Relaxed structures: P213 RuSi(110) on Pmc21 ScAlN2(010) [wurtzite (10-10)]

1 cell of RuSi(110) on 2 of ScAlN2(010), with [001] along [001]; the film is strained by +5.0% and −0.1% in the plane and −2.2% along its normal. The learned potential PET-MAD placed the film on the substrate, for up to three pairs of terminations. DFT then relaxed up to 6 Å on each side of the interface, with the rest of the substrate held and the rest of the film rigid, and the same atoms of each slab alone.

The strained slab of P213 RuSi(110) alone (28 Ru and 28 Si atoms), relaxed in r2SCAN+rVV10:
56
Lattice="0 4.9339 0 -6.6435 0 0 0 0 35.84" pbc="T T F"
Si -6.036 0.511 6.87
Ru -5.326 3.086 7.456
Si -3.377 4.463 7.504
Ru -2.818 1.942 8.158
Ru -1.129 4.463 8.273
Si -0.54 2.104 8.792
Ru -5.203 0.637 9.044
Si -4.452 2.884 9.596
Si -2.759 0.418 9.978
Ru -1.936 3.078 10.636
Si -0.079 4.58 10.597
Ru -6.046 1.875 11.426
Ru -4.444 4.333 11.466
Ru -1.899 0.621 12.197
Si -3.797 2.085 12.248
Si -1.07 2.854 12.835
Si -6.109 0.386 13.258
Si -3.371 4.563 13.84
Ru -5.268 3.088 13.891
Ru -2.717 1.869 14.645
Ru -1.133 4.335 14.698
Ru -5.221 0.621 15.446
Si -0.476 2.085 15.497
Si -4.392 2.854 16.084
Si -2.788 0.386 16.507
Ru -1.946 3.088 17.141
Si -0.049 4.563 17.089
Ru -6.039 1.869 17.895
Ru -4.455 4.335 17.948
Ru -1.899 0.621 18.696
Si -3.797 2.085 18.747
Si -1.07 2.854 19.334
Si -6.109 0.386 19.756
Si -3.371 4.563 20.339
Ru -5.268 3.088 20.39
Ru -2.717 1.869 21.144
Ru -1.133 4.335 21.197
Ru -5.221 0.621 21.945
Si -0.476 2.085 21.996
Si -4.392 2.854 22.583
Si -2.788 0.386 23.006
Ru -1.946 3.088 23.639
Si -0.049 4.563 23.588
Ru -6.038 1.876 24.374
Ru -4.442 4.342 24.431
Ru -1.899 0.604 25.197
Si -3.756 2.113 25.24
Si -1.11 2.911 25.835
Si -6.007 0.404 26.223
Ru -5.324 3.087 26.801
Si -3.283 4.576 27.018
Ru -2.715 2.009 27.56
Ru -1 4.426 27.686
Si -0.435 1.963 28.23
Ru -5.09 0.57 28.385
Si -4.452 2.978 28.944
